Relaxed structures: I-42d CuGaS2(110) on P-4m2 Si3Ge(112) [diamond structure (110)]

2 cells of CuGaS2(110) on 2 of Si3Ge(112), with [1-10] along [11-1]; the film is strained by +4.6% and +3.4% in the plane and −2.9% along its normal. The learned potential PET-MAD placed the film on the substrate, for up to three pairs of terminations. DFT then relaxed up to 6 Å on each side of the interface, with the rest of the substrate held and the rest of the film rigid, and the same atoms of each slab alone.

The interface (24 Cu, 24 Ga, 24 Ge, 8 H, 48 S and 72 Si atoms), relaxed in r2SCAN+rVV10:
200
Lattice="0 7.7543 0 -10.9406 0 0 0 0 60.48" pbc="T T F"
H -7.36 1.839 7.929
H -1.89 1.839 7.929
H -10.412 3.796 7.915
H -4.942 3.796 7.915
H -7.316 5.804 7.899
H -1.846 5.804 7.899
H -10.456 7.722 7.941
H -4.986 7.722 7.941
Si -9.533 3.798 9.122
Si -4.063 3.798 9.122
Ge -8.224 5.775 9.139
Ge -2.754 5.775 9.139
Si -8.218 1.865 9.155
Si -2.747 1.865 9.155
Si -9.588 7.719 9.158
Si -4.117 7.719 9.158
Si -6.826 1.853 11.042
Si -1.355 1.853 11.042
Ge -10.935 3.818 11.051
Ge -5.465 3.818 11.051
Si -6.844 5.774 11.078
Si -1.374 5.774 11.078
Si -5.474 7.686 11.07
Si -0.004 7.686 11.07
Ge -8.206 1.874 12.994
Ge -2.736 1.874 12.994
Si -9.575 3.836 13.017
Si -4.104 3.836 13.017
Si -8.204 5.747 12.999
Si -2.733 5.747 12.999
Si -9.567 7.663 12.975
Si -4.096 7.663 12.975
Si -5.47 3.805 14.931
Si 0 3.805 14.931
Si -6.838 5.724 14.912
Si -1.368 5.724 14.912
Ge -5.47 7.682 14.931
Ge 0 7.682 14.931
Si -6.838 1.885 14.95
Si -1.368 1.885 14.95
Si -8.205 1.875 16.869
Si -2.735 1.875 16.869
Si -9.573 3.794 16.85
Si -4.103 3.794 16.85
Ge -8.205 5.752 16.869
Ge -2.735 5.752 16.869
Si -9.573 7.71 16.889
Si -4.103 7.71 16.889
Si -6.838 1.865 18.789
Si -1.368 1.865 18.789
Ge -5.47 3.823 18.808
Ge 0 3.823 18.808
Si -6.838 5.781 18.827
Si -1.368 5.781 18.827
Si -5.47 7.7 18.808
Si 0 7.7 18.808
Ge -8.205 1.893 20.747
Ge -2.735 1.893 20.747
Si -8.205 5.77 20.747
Si -2.735 5.77 20.747
Si -9.573 7.69 20.727
Si -4.103 7.69 20.727
Si -9.573 3.851 20.766
Si -4.103 3.851 20.766
Si -6.838 1.922 22.704
Si -1.368 1.922 22.704
Si -5.47 3.841 22.685
Si 0 3.841 22.685
Si -6.838 5.76 22.666
Si -1.368 5.76 22.666
Ge -5.47 7.718 22.685
Ge 0 7.718 22.685
Si -8.205 1.911 24.624
Si -2.735 1.911 24.624
Si -9.573 3.831 24.604
Si -4.103 3.831 24.604
Ge -8.205 5.789 24.624
Ge -2.735 5.789 24.624
Si -9.573 7.746 24.643
Si -4.103 7.746 24.643
Ge -5.478 3.841 26.546
Si -0.007 7.721 26.547
Si -6.845 1.882 26.556
Si -1.373 1.891 26.561
Ge -10.936 3.843 26.553
Si -6.838 5.806 26.598
Si -1.369 5.796 26.593
Si -5.467 7.725 26.555
Si -9.567 7.702 28.447
Ge -8.211 1.919 28.531
Ge -2.749 1.882 28.537
Si -9.604 3.862 28.521
Si -4.093 3.866 28.482
Si -8.219 5.768 28.53
Si -2.745 5.801 28.523
Si -4.146 7.693 28.49
Si -6.745 1.846 30.428
Si -1.238 1.989 30.409
Si -5.462 3.836 30.392
Si -1.311 5.695 30.41
Si -6.745 5.83 30.397
Ge -10.927 7.695 30.401
Si -10.782 3.871 30.54
Ge -5.292 7.717 30.573
Ga -9.341 0.054 32.227
Ga -3.904 3.939 32.213
S -7.903 1.919 32.34
S -2.466 1.911 32.336
Cu -9.309 3.812 32.261
S -7.946 5.768 32.343
S -2.428 5.764 32.343
Cu -3.752 7.684 32.328
Cu -6.441 1.927 34.131
Cu -0.963 5.8 34.133
Ga -0.943 1.919 34.167
S -10.601 3.859 34.186
S -5.131 3.861 34.19
Ga -6.412 5.792 34.166
S -10.602 7.74 34.187
S -5.132 7.74 34.186
S -7.869 1.931 35.972
S -2.404 1.916 35.962
Ga -9.19 3.855 35.998
Cu -3.685 3.87 35.991
S -7.874 5.793 35.961
S -2.398 5.81 35.97
Cu -9.158 7.746 35.99
Ga -3.722 7.734 35.999
Ga -6.47 1.925 37.811
Cu -0.972 1.926 37.807
S -10.615 3.872 37.817
S -5.144 3.854 37.802
Cu -6.443 5.803 37.807
Ga -1 5.802 37.811
S -10.614 7.731 37.802
S -5.144 7.75 37.817
S -7.881 1.914 39.638
S -2.407 1.934 39.624
Cu -9.178 3.868 39.63
Ga -3.735 3.864 39.631
S -7.878 5.811 39.624
S -2.41 5.792 39.638
Ga -9.206 7.741 39.631
Cu -3.708 7.745 39.63
S -10.614 3.854 41.446
S -5.144 7.731 41.446
Cu -6.443 1.926 41.452
Ga -1 1.925 41.455
S -5.144 3.872 41.461
Ga -6.47 5.802 41.455
Cu -0.972 5.803 41.452
S -10.615 7.75 41.461
S -7.878 1.934 43.269
S -2.41 1.914 43.282
Ga -9.206 3.864 43.276
Cu -3.708 3.868 43.274
S -7.881 5.792 43.282
S -2.407 5.811 43.269
Cu -9.178 7.745 43.274
Ga -3.735 7.741 43.276
Ga -6.47 1.925 45.099
Cu -0.972 1.926 45.096
S -10.615 3.872 45.105
S -5.144 3.854 45.091
Cu -6.443 5.803 45.096
Ga -1 5.802 45.099
S -10.614 7.731 45.091
S -5.144 7.75 45.105
S -7.881 1.914 46.927
S -2.407 1.934 46.913
Cu -9.178 3.868 46.919
Ga -3.735 3.864 46.92
S -7.878 5.811 46.913
S -2.41 5.792 46.927
Ga -9.206 7.741 46.92
Cu -3.708 7.745 46.919
S -10.64 0.005 48.737
S -10.606 3.857 48.721
S -5.17 3.883 48.737
S -5.136 7.734 48.721
Cu -6.445 1.915 48.8
Ga -1.013 1.947 48.753
Ga -6.483 5.824 48.753
Cu -0.975 5.792 48.8
S -7.947 1.875 50.585
S -2.458 1.938 50.561
Ga -9.173 3.844 50.562
S -7.928 5.815 50.561
S -2.477 5.752 50.585
Ga -3.703 7.721 50.562
Cu -3.921 3.81 50.685
Cu -9.391 7.687 50.685
Ga -6.046 2.055 51.817
Ga -0.575 5.932 51.817
Cu -0.619 1.879 51.866
Cu -6.089 5.756 51.866
S -5.131 0.033 52.338
S -10.601 3.91 52.338
S -5.145 3.874 52.61
S -10.615 7.751 52.61

The strained slab of I-42d CuGaS2(110) alone (24 Cu, 24 Ga and 48 S atoms), relaxed in r2SCAN+rVV10:
96
Lattice="0 7.7543 0 -10.9406 0 0 0 0 33.6" pbc="T T F"
S -7.873 1.93 6.571
S -2.402 5.807 6.571
S -2.405 1.951 6.808
S -7.876 5.828 6.809
Ga -8.791 0.101 7.338
Cu -8.833 3.801 7.277
Ga -3.319 3.978 7.338
Cu -3.362 7.678 7.277
Cu -6.614 1.853 8.473
Cu -1.144 5.73 8.474
Ga -0.979 1.897 8.589
S -5.215 3.806 8.58
S -10.66 3.863 8.606
Ga -6.449 5.775 8.59
S -10.685 7.683 8.58
S -5.19 7.74 8.606
S -7.902 1.935 10.424
S -2.401 1.911 10.439
Cu -3.723 3.84 10.368
Ga -9.213 3.875 10.421
S -7.871 5.788 10.439
S -2.431 5.812 10.424
Cu -9.194 7.718 10.368
Ga -3.742 7.752 10.421
Ga -6.47 1.917 12.246
Cu -0.973 1.917 12.242
S -5.144 3.845 12.237
Cu -6.443 5.794 12.242
Ga -1 5.794 12.246
S -10.615 7.722 12.237
S -10.615 3.864 12.252
S -5.145 7.741 12.252
S -7.881 1.906 14.073
S -2.407 1.926 14.059
Cu -9.178 3.859 14.065
Ga -3.736 3.855 14.066
S -7.878 5.803 14.059
S -2.41 5.783 14.073
Ga -9.206 7.732 14.066
Cu -3.708 7.737 14.065
Cu -6.443 1.917 15.887
Ga -1 1.917 15.89
S -10.615 3.845 15.881
S -5.145 3.864 15.896
Ga -6.47 5.794 15.89
Cu -0.973 5.794 15.887
S -10.615 7.741 15.896
S -5.144 7.722 15.881
S -7.878 1.926 17.704
S -2.41 1.906 17.717
Ga -9.206 3.855 17.711
Cu -3.708 3.859 17.709
S -7.881 5.783 17.717
S -2.407 5.803 17.704
Cu -9.178 7.737 17.709
Ga -3.736 7.732 17.711
Ga -6.47 1.917 19.534
Cu -0.973 1.917 19.531
S -5.144 3.845 19.526
S -10.615 3.864 19.541
Cu -6.443 5.794 19.531
Ga -1 5.794 19.534
S -10.615 7.722 19.526
S -5.145 7.741 19.541
S -2.407 1.926 21.348
S -7.878 5.803 21.348
S -7.881 1.906 21.362
Cu -9.178 3.859 21.354
Ga -3.736 3.855 21.355
S -2.41 5.783 21.362
Ga -9.206 7.732 21.355
Cu -3.708 7.737 21.354
Cu -6.445 1.907 23.235
Ga -1.013 1.938 23.188
S -10.606 3.848 23.156
S -5.17 3.874 23.172
Ga -6.484 5.816 23.188
Cu -0.975 5.784 23.235
S -5.136 7.725 23.156
S -10.64 7.751 23.172
S -7.947 1.866 25.02
S -2.458 1.93 24.996
Ga -9.173 3.836 24.997
S -2.477 5.744 25.02
S -7.929 5.807 24.996
Ga -3.703 7.713 24.997
Cu -3.921 3.802 25.12
Cu -9.391 7.679 25.12
Cu -0.619 1.871 26.301
Ga -6.046 2.046 26.252
Cu -6.089 5.748 26.301
Ga -0.576 5.924 26.252
S -5.131 0.025 26.773
S -10.601 3.902 26.773
S -5.145 3.865 27.045
S -10.616 7.742 27.045
